Relaxed structures: Ni4Ga3Ge

One point defect at a time was put into Ni4Ga3Ge: Ge vacancy; N interstitial. The perfect cell has 32 atoms. Its lattice was held, and the atoms relaxed.

A neutral Ge vacancy in Ni4Ga3Ge (R3), 32-atom cell, relaxed in r2SCAN:
{"group": "R3", "cell": {"a": 13.116, "c": 7.911}, "sites": [["Ga", "9b", 0.022, 0.1336, 0.2511], ["Ga", "9b", 0.0231, 0.6342, 0.2484], ["Ga", "9b", 0.0339, 0.2144, 0.5872], ["Ga", "9b", 0.1906, 0.0512, 0.9037], ["Ge", "9b", 0.1659, 0.3354, 0.0377], ["Ni", "3a", 0, 0, 0.0071], ["Ni", "9b", 0.0444, 0.3448, 0.8177], ["Ni", "9b", 0.05, 0.8425, 0.8229], ["Ni", "9b", 0.1339, 0.1181, 0.4818], ["Ni", "9b", 0.1557, 0.7025, 0.8133], ["Ni", "9b", 0.1667, 0.334, 0.3341]]}

A neutral Ge vacancy in Ni4Ga3Ge (R3), 32-atom cell, relaxed in PBEsol:
{"group": "R3", "cell": {"a": 13.083, "c": 7.897}, "sites": [["Ga", "9b", 0.022, 0.1336, 0.2508], ["Ga", "9b", 0.0232, 0.6344, 0.248], ["Ga", "9b", 0.0339, 0.2147, 0.5872], ["Ga", "9b", 0.1907, 0.051, 0.904], ["Ge", "9b", 0.1662, 0.3355, 0.0377], ["Ni", "3a", 0, 0, 0.0071], ["Ni", "9b", 0.0447, 0.3453, 0.8174], ["Ni", "9b", 0.0498, 0.8427, 0.8223], ["Ni", "9b", 0.1331, 0.117, 0.4827], ["Ni", "9b", 0.1553, 0.7024, 0.8131], ["Ni", "9b", 0.1665, 0.3338, 0.3347]]}

A neutral N interstitial in Ni4Ga3Ge (R3), 32-atom cell, relaxed in r2SCAN:
33
Lattice="0 0 -7.9108 0 7.5724 2.6369 6.5579 3.7862 -2.6369" pbc="T T T"
Ga 4.955 4.064 -8.642
Ni 3.298 5.7 -7.848
Ni 5.867 5.519 -6.926
Ni 1.611 3.652 -6.75
Ni 4.932 9.344 -6.713
Ga 3.801 4.051 -6.061
Ga 1.034 1.283 -5.996
Ga 1.773 5.897 -5.885
Ga 4.287 7.037 -5.902
N 5.413 4.681 -5.339
Ni 0.031 7.534 -5.262
Ge 0.039 3.872 -4.974
Ge 3.288 9.457 -4.982
Ni 5.627 9.901 -4.198
Ni 2.626 7.2 -4.074
Ni 2.341 4.332 -4.042
Ni 4.868 5.609 -3.85
Ga 1.646 2.132 -3.353
Ga 4.293 3.154 -3.306
Ga 0.63 6.086 -3.333
Ga 4.96 7.839 -3.271
Ni 0.008 3.804 -2.643
Ni 3.274 9.446 -2.618
Ge 3.224 5.691 -2.263
Ni 2.592 3.348 -1.467
Ni 1.706 7.434 -1.5
Ni 5.64 6.276 -1.427
Ni 5.896 9.074 -1.431
Ga 0.595 2.247 -0.679
Ga 1.029 5 -0.732
Ga 3.907 7.963 -0.654
Ge 0.227 7.297 0.286
Ni 2.295 8.154 1.158

A neutral N interstitial in Ni4Ga3Ge (R3), 32-atom cell, relaxed in PBEsol:
33
Lattice="0 0 -7.8968 0 7.5535 2.6323 6.5415 3.7767 -2.6323" pbc="T T T"
Ga 4.937 4.048 -8.626
Ni 3.288 5.683 -7.827
Ni 5.864 5.492 -6.925
Ni 1.612 3.64 -6.74
Ni 4.92 9.312 -6.703
Ga 1.034 1.283 -5.99
Ga 3.802 4.042 -6.045
Ga 1.765 5.882 -5.875
Ga 4.282 7.004 -5.891
N 5.408 4.703 -5.32
Ni 0.031 7.513 -5.248
Ge 0.039 3.855 -4.967
Ge 3.278 9.433 -4.974
Ni 5.612 9.891 -4.187
Ni 2.62 7.183 -4.067
Ni 2.334 4.319 -4.039
Ni 4.842 5.601 -3.834
Ga 1.639 2.123 -3.347
Ga 4.288 3.151 -3.305
Ga 0.628 6.07 -3.328
Ga 4.946 7.826 -3.265
Ni 0.009 3.8 -2.635
Ni 3.266 9.425 -2.61
Ge 3.206 5.675 -2.254
Ni 2.585 3.337 -1.469
Ni 1.7 7.413 -1.502
Ni 5.619 6.257 -1.43
Ni 5.884 9.051 -1.429
Ga 0.589 2.236 -0.684
Ga 1.026 4.986 -0.728
Ga 3.897 7.939 -0.653
Ge 0.226 7.283 0.286
Ni 2.294 8.131 1.156
